Relaxed structures from a DFT study of interstitial Cr at the Frank partial of interstitial type in Si (Fd-3m)

They can include metastable forms and reference structures, such as a clean host or a free molecule. Learned potentials proposed many of the starting structures, and made any amorphous part.

The defect in the dipole's cell (CrSi624, charge +1, net moment 5 μB), relaxed in r2SCAN:
625
Lattice="20.0514 -20.3168 -0.0005 20.2121 20.3168 -0.0013 0 0 15.3992" pbc="T T T"
Si 25.359 -12.389 0.02
Si 18.647 -9.757 0.017
Si 14.114 -9.164 0.003
Si 20.895 -9.009 0.039
Si 14.131 -6.772 0.042
Si 25.558 6.789 0.04
Si 18.797 9.019 0.039
Si 25.578 9.181 0.001
Si 21.045 9.77 0.017
Si 14.34 12.397 0.022
Si 25.374 -10.044 0.058
Si 27.66 -9.515 0.103
Si 27.657 -7.129 0.118
Si 20.917 -6.658 0.078
Si 29.931 -6.571 0.138
Si 23.196 -5.97 0.098
Si 16.366 -5.899 0.066
Si 23.23 -3.594 0.136
Si 16.378 -3.518 0.117
Si 25.512 -2.875 0.149
Si 11.797 -2.813 0.119
Si 18.656 -2.737 0.127
Si 21.031 2.751 0.127
Si 27.88 2.845 0.112
Si 23.308 3.534 0.115
Si 16.448 3.604 0.139
Si 23.324 5.914 0.065
Si 16.492 5.98 0.1
Si 9.775 6.562 0.132
Si 18.771 6.669 0.078
Si 12.039 7.141 0.12
Si 12.038 9.523 0.104
Si 14.321 10.053 0.06
Si 29.926 -4.166 0.168
Si 18.706 -0.365 0.191
Si 20.981 0.38 0.19
Si 14.162 2.894 0.167
Si 9.756 4.165 0.177
Si 25.495 -0.454 0.264
Si 14.172 0.473 0.279
Si 11.912 -0.295 0.424
Si 27.741 0.335 0.395
Cr 30.885 -1.857 1.482
Si 8.301 -1.339 1.472
Si 31.389 1.377 1.478
Si 6.014 -1.136 1.597
Si 33.674 1.161 1.604
Si 19.751 -19.146 1.748
Si 35.863 -1.956 1.746
Si 33.762 -1.1 1.651
Si 5.954 1.126 1.655
Si 3.845 1.957 1.738
Si 37.817 1.983 1.731
Si 22.091 18.349 1.73
Si 19.945 19.16 1.747
Si 17.563 -15.993 1.835
Si 6.386 -4.768 1.84
Si 8.503 -3.635 1.839
Si 31.192 3.679 1.835
Si 33.314 4.794 1.835
Si 22.132 16.007 1.834
Si 24.118 -16.06 1.869
Si 19.757 -15.202 1.853
Si 26.441 -13.25 1.944
Si 13.082 -13.198 1.866
Si 19.753 -12.871 1.897
Si 15.266 -12.227 1.887
Si 21.988 -12.144 1.919
Si 15.272 -9.87 1.924
Si 10.807 -9.574 1.89
Si 17.5 -9.016 1.946
Si 10.854 -7.195 1.887
Si 33.343 -4.742 1.907
Si 35.635 -4.254 1.871
Si 6.362 4.741 1.897
Si 28.837 7.213 1.887
Si 22.193 9.032 1.945
Si 28.885 9.593 1.889
Si 24.42 9.889 1.923
Si 17.708 12.152 1.92
Si 24.43 12.246 1.886
Si 19.941 12.882 1.897
Si 26.613 13.223 1.865
Si 19.939 15.213 1.853
Si 28.739 -10.439 2.032
Si 22.007 -9.809 1.961
Si 24.283 -9.184 1.986
Si 24.298 -6.821 2.021
Si 17.516 -6.655 1.988
Si 26.58 -6.209 2.047
Si 12.975 -6.032 1.97
Si 19.778 -5.88 2.007
Si 12.964 -3.595 2.034
Si 19.808 -3.517 2.048
Si 15.225 -2.736 2.049
Si 24.462 2.753 2.048
Si 19.879 3.53 2.048
Si 26.72 3.616 2.035
Si 19.912 5.894 2.006
Si 26.715 6.052 1.97
Si 13.106 6.207 2.048
Si 22.174 6.67 1.986
Si 15.386 6.826 2.022
Si 8.693 7.498 2.042
Si 15.409 9.189 1.987
Si 17.684 9.817 1.961
Si 10.955 10.438 2.034
Si 13.256 13.249 1.95
Si 31.006 -7.499 2.052
Si 26.564 -3.801 2.075
Si 22.095 -2.785 2.067
Si 22.121 -0.409 2.123
Si 17.567 0.422 2.123
Si 17.592 2.799 2.067
Si 10.79 3.157 2.136
Si 13.068 3.8 2.083
Si 28.84 -3.216 2.172
Si 15.301 -0.341 2.176
Si 24.388 0.358 2.175
Si 28.756 -0.683 2.395
Si 10.877 0.719 2.424
Si 8.826 -0.069 3.334
Si 30.836 0.134 3.349
Si 5.037 -1.927 3.543
Si 34.663 1.948 3.545
Si 32.537 -1.575 3.575
Si 2.883 -1.158 3.646
Si 36.815 1.173 3.646
Si 7.154 1.596 3.575
Si 20.761 -18.341 3.678
Si 36.854 -1.14 3.667
Si 2.846 1.155 3.662
Si 18.938 18.353 3.678
Si 20.832 -15.999 3.774
Si 23.049 -15.261 3.796
Si 16.469 -15.225 3.766
Si 16.431 -12.903 3.808
Si 23.077 -12.948 3.841
Si 18.644 -12.097 3.826
Si 11.954 -10.23 3.816
Si 9.706 -6.541 3.802
Si 5.183 -4.217 3.755
Si 9.726 -4.151 3.787
Si 32.247 -3.877 3.824
Si 7.444 3.882 3.819
Si 29.968 4.173 3.788
Si 34.511 4.237 3.753
Si 29.987 6.564 3.802
Si 32.123 7.723 3.795
Si 27.738 10.249 3.815
Si 21.051 12.11 3.825
Si 27.784 12.614 3.794
Si 23.263 12.92 3.807
Si 16.618 12.954 3.843
Si 23.227 15.241 3.765
Si 16.65 15.267 3.8
Si 18.864 16.011 3.774
Si 25.357 -12.392 3.87
Si 25.37 -10.049 3.909
Si 18.647 -9.757 3.868
Si 14.115 -9.163 3.853
Si 20.896 -9.009 3.889
Si 14.131 -6.771 3.892
Si 20.918 -6.658 3.929
Si 16.366 -5.898 3.916
Si 23.324 5.914 3.915
Si 16.492 5.98 3.95
Si 18.771 6.669 3.928
Si 25.557 6.79 3.891
Si 18.797 9.019 3.889
Si 25.577 9.182 3.851
Si 21.045 9.77 3.867
Si 14.322 10.052 3.911
Si 14.341 12.395 3.876
Si 27.654 -9.521 3.953
Si 27.649 -7.138 3.972
Si 29.918 -6.577 3.995
Si 23.198 -5.97 3.951
Si 23.234 -3.593 3.991
Si 16.378 -3.518 3.967
Si 25.518 -2.88 4.025
Si 11.797 -2.813 3.969
Si 18.656 -2.737 3.978
Si 18.706 -0.365 4.041
Si 20.982 0.38 4.04
Si 21.031 2.751 3.977
Si 27.898 2.841 3.968
Si 14.162 2.894 4.017
Si 23.308 3.534 3.966
Si 16.448 3.604 3.989
Si 9.756 4.165 4.026
Si 9.775 6.562 3.982
Si 12.039 7.141 3.97
Si 12.038 9.522 3.956
Si 29.933 -4.184 4.052
Si 25.526 -0.458 4.124
Si 14.172 0.473 4.129
Si 11.912 -0.295 4.274
Si 27.794 0.323 4.292
Si 8.302 -1.339 5.321
Si 6.014 -1.136 5.446
Si 33.683 1.153 5.442
Si 31.4 1.368 5.352
Si 33.743 -1.108 5.512
Si 5.954 1.126 5.505
Si 19.751 -19.146 5.599
Si 35.849 -1.953 5.584
Si 3.844 1.957 5.588
Si 37.817 1.983 5.583
Si 22.092 18.349 5.581
Si 19.946 19.16 5.598
Si 24.118 -16.06 5.719
Si 17.562 -15.993 5.685
Si 19.757 -15.201 5.703
Si 13.081 -13.202 5.717
Si 19.753 -12.87 5.747
Si 15.264 -12.228 5.737
Si 10.807 -9.573 5.74
Si 10.854 -7.195 5.737
Si 6.386 -4.769 5.69
Si 35.627 -4.252 5.719
Si 8.503 -3.635 5.689
Si 31.19 3.666 5.694
Si 6.362 4.74 5.747
Si 33.31 4.79 5.688
Si 28.837 7.214 5.737
Si 28.885 9.593 5.739
Si 24.431 12.246 5.736
Si 19.941 12.882 5.747
Si 26.614 13.222 5.715
Si 19.939 15.213 5.704
Si 22.133 16.007 5.684
Si 26.44 -13.251 5.795
Si 21.988 -12.143 5.769
Si 15.272 -9.871 5.775
Si 22.008 -9.808 5.811
Si 24.283 -9.182 5.836
Si 17.5 -9.017 5.796
Si 17.516 -6.655 5.838
Si 12.975 -6.031 5.82
Si 33.332 -4.738 5.756
Si 26.716 6.051 5.818
Si 22.174 6.67 5.836
Si 22.193 9.032 5.795
Si 15.409 9.188 5.837
Si 17.684 9.817 5.811
Si 24.421 9.889 5.773
Si 17.708 12.151 5.771
Si 13.251 13.253 5.798
Si 28.738 -10.441 5.882
Si 31.002 -7.503 5.903
Si 24.303 -6.819 5.872
Si 26.584 -6.202 5.899
Si 19.778 -5.881 5.857
Si 26.619 -3.794 5.933
Si 12.964 -3.595 5.884
Si 19.808 -3.517 5.899
Si 22.095 -2.785 5.918
Si 15.225 -2.736 5.899
Si 17.592 2.799 5.917
Si 24.464 2.752 5.897
Si 19.879 3.53 5.898
Si 26.723 3.614 5.884
Si 13.068 3.8 5.933
Si 19.913 5.894 5.856
Si 13.106 6.206 5.899
Si 15.386 6.825 5.872
Si 8.692 7.497 5.892
Si 10.954 10.437 5.886
Si 28.896 -3.15 5.997
Si 22.124 -0.409 5.97
Si 15.301 -0.341 6.026
Si 17.567 0.422 5.973
Si 24.392 0.357 6.022
Si 10.79 3.157 5.986
Si 28.82 -0.711 6.283
Si 10.876 0.719 6.274
Si 8.826 -0.069 7.184
Si 30.864 0.08 7.197
Si 5.039 -1.927 7.393
Si 32.53 -1.591 7.417
Si 7.153 1.596 7.425
Si 34.656 1.94 7.395
Si 20.761 -18.341 7.529
Si 2.885 -1.158 7.495
Si 36.844 -1.143 7.51
Si 2.846 1.155 7.513
Si 36.81 1.17 7.495
Si 18.931 18.353 7.524
Si 20.832 -15.999 7.624
Si 23.049 -15.261 7.646
Si 16.467 -15.227 7.615
Si 5.183 -4.216 7.605
Si 9.726 -4.151 7.637
Si 29.96 4.172 7.64
Si 34.511 4.23 7.602
Si 32.12 7.722 7.644
Si 27.784 12.613 7.645
Si 23.227 15.241 7.615
Si 16.647 15.269 7.647
Si 18.862 16.011 7.623
Si 16.43 -12.905 7.658
Si 23.077 -12.948 7.691
Si 25.357 -12.392 7.72
Si 18.643 -12.098 7.676
Si 11.953 -10.231 7.666
Si 18.647 -9.758 7.718
Si 14.114 -9.164 7.703
Si 20.895 -9.009 7.739
Si 14.131 -6.772 7.742
Si 9.706 -6.541 7.652
Si 32.244 -3.876 7.673
Si 7.444 3.881 7.669
Si 29.985 6.562 7.653
Si 25.558 6.789 7.74
Si 18.797 9.019 7.739
Si 25.578 9.181 7.701
Si 21.045 9.77 7.717
Si 27.739 10.248 7.666
Si 21.052 12.111 7.675
Si 14.337 12.397 7.723
Si 23.263 12.92 7.656
Si 16.616 12.956 7.692
Si 25.37 -10.048 7.759
Si 27.655 -9.52 7.803
Si 27.651 -7.138 7.82
Si 20.919 -6.658 7.778
Si 29.915 -6.559 7.837
Si 23.197 -5.97 7.8
Si 16.366 -5.898 7.766
Si 23.239 -3.594 7.839
Si 16.378 -3.518 7.817
Si 11.797 -2.813 7.819
Si 18.656 -2.737 7.827
Si 21.032 2.751 7.826
Si 27.892 2.831 7.818
Si 23.309 3.533 7.815
Si 16.448 3.604 7.839
Si 23.325 5.914 7.765
Si 16.492 5.979 7.8
Si 9.775 6.561 7.832
Si 18.771 6.669 7.778
Si 12.039 7.14 7.821
Si 12.037 9.521 7.807
Si 14.321 10.054 7.76
Si 29.933 -4.161 7.883
Si 25.525 -2.883 7.866
Si 18.708 -0.365 7.889
Si 20.984 0.379 7.888
Si 14.162 2.894 7.867
Si 9.756 4.164 7.876
Si 25.515 -0.461 7.975
Si 14.172 0.473 7.978
Si 11.912 -0.295 8.124
Si 27.773 0.312 8.124
Si 8.301 -1.339 9.172
Si 31.389 1.357 9.179
Si 6.013 -1.136 9.297
Si 33.744 -1.114 9.335
Si 33.675 1.147 9.295
Si 19.748 -19.146 9.449
Si 35.851 -1.949 9.436
Si 5.954 1.126 9.355
Si 3.844 1.957 9.438
Si 37.813 1.981 9.431
Si 22.092 18.349 9.428
Si 19.946 19.16 9.443
Si 17.562 -15.994 9.534
Si 6.386 -4.768 9.539
Si 8.503 -3.635 9.539
Si 31.188 3.654 9.538
Si 33.306 4.785 9.535
Si 22.132 16.007 9.533
Si 24.118 -16.06 9.568
Si 19.756 -15.202 9.553
Si 26.441 -13.251 9.644
Si 13.08 -13.205 9.565
Si 19.753 -12.871 9.597
Si 15.263 -12.23 9.587
Si 21.988 -12.143 9.619
Si 15.271 -9.873 9.624
Si 10.807 -9.575 9.591
Si 17.499 -9.017 9.646
Si 10.854 -7.196 9.587
Si 33.333 -4.735 9.598
Si 35.627 -4.248 9.568
Si 6.362 4.74 9.597
Si 28.837 7.211 9.589
Si 22.193 9.032 9.644
Si 28.885 9.591 9.591
Si 24.42 9.889 9.622
Si 17.707 12.152 9.618
Si 24.43 12.246 9.585
Si 19.941 12.883 9.596
Si 26.613 13.223 9.565
Si 13.25 13.256 9.646
Si 19.939 15.213 9.552
Si 28.738 -10.44 9.731
Si 22.008 -9.808 9.66
Si 24.283 -9.182 9.685
Si 30.999 -7.493 9.745
Si 24.304 -6.818 9.721
Si 17.516 -6.656 9.687
Si 26.583 -6.201 9.747
Si 12.975 -6.032 9.67
Si 19.778 -5.881 9.706
Si 12.964 -3.595 9.734
Si 19.808 -3.518 9.748
Si 15.224 -2.736 9.748
Si 24.463 2.751 9.747
Si 19.878 3.53 9.746
Si 26.722 3.612 9.731
Si 19.912 5.894 9.705
Si 26.715 6.049 9.668
Si 13.106 6.206 9.748
Si 22.173 6.67 9.685
Si 15.386 6.826 9.722
Si 8.693 7.497 9.742
Si 15.409 9.189 9.686
Si 17.684 9.817 9.661
Si 10.953 10.443 9.733
Si 26.618 -3.793 9.78
Si 28.895 -3.148 9.838
Si 22.095 -2.786 9.765
Si 22.12 -0.41 9.821
Si 17.566 0.422 9.821
Si 17.591 2.798 9.766
Si 10.79 3.157 9.836
Si 13.068 3.799 9.783
Si 15.301 -0.341 9.875
Si 24.385 0.355 9.872
Si 28.807 -0.708 10.121
Si 10.877 0.719 10.124
Si 8.826 -0.069 11.034
Si 30.856 0.077 11.033
Si 5.036 -1.927 11.243
Si 32.524 -1.592 11.238
Si 34.654 1.947 11.237
Si 2.881 -1.158 11.346
Si 36.808 1.172 11.346
Si 7.154 1.596 11.274
Si 20.76 -18.342 11.378
Si 36.858 -1.141 11.354
Si 2.845 1.155 11.363
Si 18.941 18.353 11.373
Si 20.832 -15.999 11.473
Si 23.049 -15.261 11.496
Si 16.468 -15.226 11.465
Si 16.43 -12.904 11.507
Si 23.078 -12.948 11.541
Si 18.643 -12.098 11.525
Si 11.953 -10.233 11.516
Si 9.706 -6.541 11.501
Si 5.182 -4.216 11.455
Si 9.726 -4.15 11.487
Si 32.243 -3.874 11.516
Si 7.444 3.882 11.519
Si 29.964 4.162 11.488
Si 34.51 4.235 11.451
Si 29.988 6.555 11.503
Si 32.121 7.719 11.494
Si 27.737 10.25 11.515
Si 21.051 12.111 11.525
Si 27.783 12.614 11.494
Si 23.263 12.92 11.506
Si 16.617 12.956 11.541
Si 23.227 15.241 11.464
Si 16.648 15.269 11.493
Si 18.864 16.011 11.473
Si 25.357 -12.391 11.57
Si 25.371 -10.048 11.608
Si 18.647 -9.757 11.567
Si 14.114 -9.165 11.552
Si 20.896 -9.009 11.588
Si 14.131 -6.773 11.591
Si 20.919 -6.658 11.628
Si 23.198 -5.97 11.649
Si 16.365 -5.899 11.616
Si 23.323 5.915 11.614
Si 16.492 5.98 11.649
Si 18.771 6.669 11.628
Si 25.556 6.791 11.588
Si 18.797 9.019 11.588
Si 25.577 9.183 11.55
Si 21.045 9.77 11.567
Si 14.321 10.055 11.609
Si 14.339 12.399 11.569
Si 27.655 -9.519 11.652
Si 27.651 -7.137 11.668
Si 29.915 -6.557 11.684
Si 29.931 -4.159 11.726
Si 23.237 -3.594 11.687
Si 16.378 -3.519 11.666
Si 25.523 -2.882 11.711
Si 11.797 -2.813 11.669
Si 18.655 -2.738 11.676
Si 18.703 -0.366 11.739
Si 20.977 0.379 11.736
Si 21.03 2.751 11.675
Si 27.89 2.831 11.665
Si 14.162 2.894 11.717
Si 23.306 3.535 11.663
Si 16.448 3.604 11.689
Si 9.756 4.165 11.726
Si 9.775 6.562 11.682
Si 12.039 7.142 11.669
Si 12.037 9.524 11.653
Si 25.512 -0.461 11.824
Si 14.173 0.473 11.828
Si 11.913 -0.295 11.974
Si 27.77 0.314 11.967
Si 8.3 -1.339 13.021
Si 31.385 1.337 13.026
Si 6.013 -1.136 13.146
Si 33.78 -1.091 13.116
Si 33.674 1.167 13.144
Si 5.954 1.126 13.204
Si 19.748 -19.146 13.299
Si 35.871 -1.952 13.281
Si 3.845 1.957 13.287
Si 37.813 1.982 13.281
Si 22.09 18.349 13.281
Si 19.943 19.16 13.298
Si 24.118 -16.06 13.418
Si 17.563 -15.993 13.384
Si 19.758 -15.202 13.402
Si 13.078 -13.209 13.416
Si 19.754 -12.87 13.446
Si 15.262 -12.232 13.436
Si 10.807 -9.574 13.439
Si 10.854 -7.195 13.436
Si 6.386 -4.768 13.389
Si 33.338 -4.736 13.433
Si 35.632 -4.249 13.416
Si 8.503 -3.635 13.388
Si 31.184 3.641 13.392
Si 6.362 4.741 13.447
Si 33.304 4.779 13.386
Si 28.835 7.214 13.434
Si 28.885 9.593 13.438
Si 24.43 12.246 13.435
Si 19.941 12.883 13.446
Si 26.613 13.223 13.415
Si 19.939 15.214 13.402
Si 22.132 16.008 13.384
Si 26.441 -13.25 13.494
Si 21.989 -12.143 13.468
Si 15.27 -9.874 13.474
Si 22.009 -9.807 13.51
Si 24.284 -9.181 13.535
Si 17.499 -9.018 13.495
Si 17.515 -6.657 13.537
Si 12.975 -6.032 13.519
Si 26.713 6.054 13.515
Si 22.174 6.67 13.536
Si 22.193 9.032 13.495
Si 15.409 9.189 13.535
Si 17.684 9.817 13.51
Si 24.42 9.889 13.473
Si 17.707 12.152 13.468
Si 13.254 13.255 13.496
Si 28.739 -10.438 13.58
Si 31.004 -7.496 13.589
Si 24.304 -6.817 13.571
Si 26.585 -6.199 13.595
Si 19.777 -5.882 13.556
Si 26.615 -3.792 13.626
Si 12.964 -3.595 13.584
Si 19.805 -3.518 13.597
Si 22.091 -2.786 13.613
Si 15.225 -2.736 13.598
Si 17.591 2.799 13.616
Si 24.459 2.754 13.594
Si 19.879 3.53 13.597
Si 26.717 3.618 13.575
Si 13.068 3.8 13.632
Si 19.912 5.893 13.556
Si 13.106 6.207 13.597
Si 15.386 6.826 13.571
Si 8.693 7.498 13.591
Si 10.955 10.441 13.582
Si 28.892 -3.142 13.68
Si 22.112 -0.41 13.668
Si 15.301 -0.341 13.726
Si 17.567 0.422 13.673
Si 24.373 0.358 13.713
Si 10.79 3.157 13.685
Si 28.806 -0.701 13.971
Si 10.876 0.719 13.974
Si 8.826 -0.069 14.883
Si 30.867 0.064 14.909
Si 5.038 -1.927 15.093
Si 32.652 -1.586 15.058
Si 7.154 1.596 15.124
Si 34.655 1.943 15.096
Si 20.762 -18.34 15.227
Si 2.883 -1.158 15.196
Si 36.845 -1.14 15.214
Si 2.847 1.155 15.212
Si 36.809 1.172 15.197
Si 18.932 18.354 15.227
Si 20.833 -15.998 15.323
Si 23.05 -15.26 15.346
Si 16.469 -15.226 15.314
Si 5.182 -4.216 15.305
Si 9.726 -4.151 15.336
Si 29.958 4.172 15.333
Si 34.513 4.234 15.3
Si 29.984 6.563 15.349
Si 32.12 7.722 15.343
Si 27.784 12.613 15.344
Si 23.227 15.241 15.314
Si 16.649 15.268 15.345
Si 18.864 16.011 15.323
Si 16.43 -12.904 15.357
Si 23.079 -12.946 15.39
Si 18.643 -12.098 15.375
Si 11.953 -10.231 15.365
Si 9.706 -6.541 15.351
Si 32.267 -3.88 15.372
Si 7.444 3.882 15.368
Si 27.738 10.249 15.365
Si 21.051 12.111 15.375
Si 23.263 12.92 15.356
Si 16.618 12.955 15.391
